Relaxed point defects in TeSe4 (Cc)

Each is one defect in a periodic cell, named by the atoms that it adds and removes. Nearby atoms may have rearranged, and its site needn't be the most stable one. Unless it was free, the lattice is the bulk crystal's, which may come from another functional.

One Se vacancy (Se39Te10, charge -2), loosely relaxed in r2SCAN+rVV10:
49
Lattice="4.6226 0 -9.0625 10.2548 0 8.7651 7.4387 -12.0539 -0.1487" pbc="T T T"
Se 6.183 -0.569 -7.966
Se 11.585 -9.44 -7.117
Se 9.188 -6.353 -6.358
Te 9.626 -3.499 -4.777
Se 14.637 -9.719 -4.322
Se 7.264 -2.634 -4.178
Te 9.779 -8.772 -4.086
Se 7.391 -7.687 -4.097
Se 11.122 -1.697 -3.411
Se 11.184 -6.708 -3.049
Se 9.535 -0.217 -2.635
Se 9.567 -5.159 -2.514
Se 14.281 -5.811 -2.448
Se 14.138 -10.576 -2.227
Se 9.844 -10.328 -2.171
Se 6.57 -8.115 -1.975
Se 7.01 -3.315 -1.957
Te 14.702 -3.917 -0.366
Te 7.237 -11.05 -0.318
Te 14.865 -8.594 -0.292
Te 7.286 -6.188 -0.085
Te 7.567 -1.347 -0.018
Se 12.394 -9.266 0.174
Se 12.424 -0.107 0.155
Se 12.537 -4.894 0.322
Se 5.107 -2.129 0.295
Se 4.834 -6.781 0.446
Se 16.451 -10.335 1.024
Se 16.482 -5.525 0.974
Se 8.663 -8.004 1.331
Se 8.935 -3.127 1.41
Se 14.924 -2.059 1.799
Se 14.995 -6.972 1.939
Se 14.868 -11.686 2.028
Se 19.274 -11.362 2.116
Se 7.269 -4.516 2.21
Se 11.872 -8.436 2.277
Se 4.474 -1.399 2.393
Se 12.318 -3.311 2.497
Te 12.386 -10.553 4.107
Te 12.72 -5.504 4.174
Te 12.546 -1.174 4.28
Se 10.042 -0.52 4.603
Se 10.342 -4.707 4.699
Se 14.021 -8.891 5.429
Se 14.217 -3.971 5.748
Se 12.453 -7.385 6.23
Se 12.563 -2.612 6.648
Se 9.662 -1.171 6.792

One Se vacancy (Se39Te10, charge -1, atomic moments summing to 0.6 μB), loosely relaxed in r2SCAN+rVV10:
49
Lattice="4.6226 0 -9.0625 10.2548 0 8.7651 7.4387 -12.0539 -0.1487" pbc="T T T"
Se 6.181 -0.586 -7.943
Se 11.643 -9.434 -7.159
Se 9.157 -6.349 -6.369
Te 9.673 -3.493 -4.755
Se 14.623 -9.666 -4.292
Te 9.768 -8.737 -4.23
Se 7.29 -2.686 -4.19
Se 7.389 -7.65 -4.112
Se 11.087 -1.675 -3.353
Se 11.232 -6.762 -3.08
Se 9.468 -0.205 -2.624
Se 9.647 -5.205 -2.497
Se 9.837 -10.437 -2.401
Se 14.331 -5.771 -2.258
Se 14.135 -10.539 -2.199
Se 6.561 -8.123 -2.003
Se 7.028 -3.356 -1.974
Te 7.238 -11.05 -0.318
Te 14.821 -8.574 -0.268
Te 14.944 -3.812 -0.28
Te 7.274 -6.181 -0.108
Te 7.514 -1.338 -0.054
Se 12.368 -9.273 0.199
Se 12.442 -0.105 0.158
Se 12.56 -4.594 0.252
Se 5.101 -2.195 0.312
Se 4.845 -6.807 0.447
Se 16.376 -10.321 1.059
Se 16.486 -5.535 1.124
Se 8.711 -8.004 1.253
Se 8.96 -3.118 1.344
Se 14.994 -2.047 1.879
Se 14.793 -11.705 2.017
Se 14.893 -6.943 1.997
Se 19.246 -11.256 2.074
Se 7.346 -4.532 2.191
Se 11.838 -8.422 2.291
Se 12.184 -3.594 2.351
Se 4.478 -1.447 2.409
Te 12.349 -10.544 4.119
Te 12.653 -5.643 4.239
Te 12.563 -0.912 4.334
Se 10.011 -0.585 4.564
Se 10.275 -4.798 4.771
Se 14.016 -8.915 5.451
Se 14.205 -3.993 5.653
Se 12.512 -7.434 6.385
Se 12.63 -2.561 6.555
Se 9.66 -1.18 6.769

One interstitial Te atom (Se40Te11, charge +2), loosely relaxed in r2SCAN+rVV10:
51
Lattice="4.6226 0 -9.0625 10.2548 0 8.7651 7.4387 -12.0539 -0.1487" pbc="T T T"
Se 9.605 -7.116 -8.611
Se 6.169 -0.825 -7.727
Se 11.909 -9.47 -7.02
Se 8.849 -6.222 -6.623
Te 8.847 -8.351 -4.822
Te 9.705 -3.349 -4.69
Se 14.851 -9.717 -4.266
Se 7.327 -2.533 -4.122
Se 6.652 -7.146 -4.015
Te 11.573 -9.279 -3.718
Se 11.529 -6.154 -3.646
Se 11.335 -1.696 -3.421
Se 11.687 -11.84 -3.345
Se 13.701 -5.928 -2.518
Se 9.825 -5.135 -2.464
Se 9.781 -0.255 -2.491
Se 9.271 -9.092 -2.356
Se 14.512 -10.707 -2.156
Se 6.703 -8.261 -1.985
Se 6.933 -3.433 -2.025
Te 14.757 -8.637 -0.308
Te 14.602 -3.769 -0.332
Te 7.44 -11.133 -0.169
Te 7.478 -1.397 -0.111
Te 7.348 -6.206 -0.004
Se 12.55 -0.025 0.16
Se 12.458 -9.644 0.267
Se 12.29 -4.669 0.292
Se 5.076 -2.184 0.365
Se 16.283 -5.596 0.732
Se 16.443 -10.257 1.04
Se 8.889 -8.017 1.25
Se 8.949 -3.159 1.277
Se 14.757 -6.896 1.876
Se 14.828 -2.268 1.852
Se 14.997 -11.763 1.973
Se 19.48 -11.142 2.077
Se 7.33 -4.54 2.111
Se 11.977 -8.609 2.292
Se 12.038 -3.806 2.443
Se 4.538 -1.388 2.477
Te 12.566 -10.603 4.243
Te 12.597 -0.985 4.24
Te 12.457 -5.845 4.355
Se 10.134 -4.834 4.692
Se 10.191 -0.13 4.713
Se 14.03 -8.831 5.628
Se 14.084 -4.129 5.674
Se 12.53 -2.662 6.514
Se 12.477 -7.492 6.615
Se 9.715 -1.032 6.782

One interstitial Te atom (Se40Te11, charge +1, atomic moments summing to 0.7 μB), relaxed in r2SCAN+rVV10:
51
Lattice="4.6226 0 -9.0625 10.2548 0 8.7651 7.4387 -12.0539 -0.1487" pbc="T T T"
Se 6.104 -0.732 -7.734
Se 12.115 -9.286 -6.897
Se 8.715 -6.075 -6.869
Te 9.165 -7.982 -4.917
Te 9.658 -3.408 -4.731
Se 14.87 -9.803 -4.191
Se 6.797 -7.169 -4.188
Se 7.336 -2.458 -4.107
Se 11.108 -6.425 -3.826
Se 11.392 -1.804 -3.515
Te 11.712 -9.545 -3.41
Se 4.386 -0.04 -3.08
Se 9.323 -9.228 -2.471
Se 9.69 -5.131 -2.508
Se 9.928 -0.33 -2.51
Se 13.868 -5.85 -2.386
Se 14.705 -10.817 -2.064
Se 6.683 -8.24 -2.128
Se 6.981 -3.356 -2.001
Te 14.487 -3.794 -0.488
Te 14.87 -8.665 -0.223
Te 7.293 -6.236 -0.17
Te 7.416 -10.96 -0.106
Te 7.506 -1.417 -0.045
Se 19.954 -11.822 0.181
Se 12.144 -4.563 0.248
Se 12.546 -9.685 0.266
Se 4.921 -7.143 0.301
Se 5.085 -2.205 0.343
Se 16.158 -5.47 0.75
Se 8.979 -7.893 1.108
Se 16.456 -10.308 1.203
Se 8.899 -3.237 1.362
Se 14.673 -6.878 1.816
Se 14.78 -2.187 1.81
Se 14.963 -11.803 2.091
Se 7.236 -4.639 2.075
Se 11.891 -8.706 2.26
Se 19.659 -11.053 2.351
Se 11.979 -3.788 2.435
Se 4.486 -1.414 2.436
Te 12.55 -10.675 4.22
Te 12.517 -5.819 4.329
Te 12.618 -1.029 4.352
Se 10.081 -5.008 4.686
Se 10.23 -0.032 4.767
Se 14.059 -8.889 5.556
Se 13.993 -4.087 5.725
Se 12.477 -7.531 6.497
Se 12.358 -2.708 6.607
Se 9.632 -0.832 6.841
